Relaxed crystal structures

Rb2TeBr2F4 (I4/mmm), relaxed in r2SCAN+rVV10:
{"group": "I4/mmm", "cell": {"a": 7.213, "c": 9.216}, "sites": [["Rb", "4d", 0, 0.5, 0.25], ["Te", "2a", 0, 0, 0], ["Br", "4e", 0, 0, 0.3005], ["F", "8i", 0.2852, 0, 0]]}

Rb2LiLaBr6 (Fm-3m), relaxed in r2SCAN+rVV10:
{"group": "Fm-3m", "cell": {"a": 11.112}, "sites": [["Rb", "8c", 0.25, 0.25, 0.25], ["La", "4a", 0, 0, 0], ["Li", "4b", 0.5, 0.5, 0.5], ["Br", "24e", 0.2603, 0, 0]]}

Rb2YBrF4 (P4/mmm), relaxed in r2SCAN+rVV10:
{"group": "P4/mmm", "cell": {"a": 3.887, "c": 10.499}, "sites": [["Y", "1a", 0, 0, 0], ["F", "4i", 0, 0.5, 0.1187], ["Rb", "2h", 0.5, 0.5, 0.3057], ["Br", "1b", 0, 0, 0.5]]}

RbCa2BrF4 (P4mm), relaxed in r2SCAN+rVV10:
{"group": "P4mm", "cell": {"a": 3.93, "c": 9.646}, "sites": [["Br", "1a", 0, 0, 0], ["Ca", "1b", 0.5, 0.5, 0.1805], ["F", "2c", 0.5, 0, 0.2899], ["Ca", "1a", 0, 0, 0.4552], ["F", "2c", 0.5, 0, 0.5692], ["Rb", "1b", 0.5, 0.5, 0.752]]}

RbBBrF3 (C2/m), relaxed in r2SCAN+rVV10:
{"group": "C2/m", "cell": {"a": 7.21, "b": 7.206, "c": 9.298, "beta": 93.1}, "sites": [["Rb", "4i", 0.6954, 0, 0.2397], ["B", "4i", 0.1524, 0, 0.1636], ["F", "4i", 0.2982, 0, 0.0749], ["F", "8j", 0.0444, 0.1576, 0.1497], ["Br", "4i", 0.2672, 0, 0.3801]]}

Rb2SiBrF5 (P4/nmm), relaxed in r2SCAN+rVV10:
{"group": "P4/nmm", "origin": 2, "cell": {"a": 5.574, "c": 11.883}, "sites": [["Rb", "2a", 0.75, 0.25, 0], ["Rb", "2c", 0.25, 0.25, 0.6746], ["Si", "2c", 0.25, 0.25, 0.1813], ["F", "2c", 0.25, 0.25, 0.0372], ["F", "8j", 0.463, 0.463, 0.1815], ["Br", "2c", 0.25, 0.25, 0.3878]]}

RbBBrF3 (Pmn21), relaxed in r2SCAN+rVV10:
{"group": "Pmn2_1", "cell": {"a": 5.401, "b": 6.367, "c": 7.437}, "sites": [["Rb", "2a", 0, 0.1838, 0.527], ["B", "2a", 0, 0.186, 0.0017], ["F", "2a", 0, 0.0369, 0.1375], ["F", "4b", 0.2104, 0.1689, 0.8976], ["Br", "2a", 0, 0.4816, 0.1266]]}

Rb2LiYBr6 (Fm-3m), relaxed in r2SCAN+rVV10:
{"group": "Fm-3m", "cell": {"a": 10.857}, "sites": [["Rb", "8c", 0.25, 0.25, 0.25], ["Y", "4a", 0, 0, 0], ["Li", "4b", 0.5, 0.5, 0.5], ["Br", "24e", 0.2541, 0, 0]]}

Rb2SiBrF5 (Pnma), relaxed in r2SCAN+rVV10:
{"group": "Pnma", "cell": {"a": 12.264, "b": 8.977, "c": 6.113}, "sites": [["Rb", "8d", 0.1366, -0.0058, 0.7045], ["Si", "4c", 0.1271, 0.25, 0.2363], ["Br", "4c", 0.984, 0.25, 0.9494], ["F", "4c", 0.2221, 0.25, 0.4337], ["F", "4c", 0.2221, 0.25, 0.0357], ["F", "4c", 0.025, 0.25, 0.4198], ["F", "8d", 0.126, 0.0628, 0.2315]]}

Rb2SiBrF5 (I4mm), relaxed in r2SCAN+rVV10:
{"group": "I4mm", "cell": {"a": 6.506, "c": 7.891}, "sites": [["Rb", "4b", 0, 0.5, 0.2024], ["Si", "2a", 0, 0, -0.041], ["Br", "2a", 0, 0, 0.2859], ["F", "2a", 0, 0, 0.7488], ["F", "8c", 0.1819, 0.1819, -0.028]]}

Rb2SiF6 (P-3m1), relaxed in r2SCAN+rVV10:
{"group": "P-3m1", "cell": {"a": 5.679, "c": 4.651}, "sites": [["Rb", "2d", "1/3", "2/3", 0.3059], ["Si", "1a", 0, 0, 0], ["F", "6i", 0.1423, 0.8577, 0.7927]]}
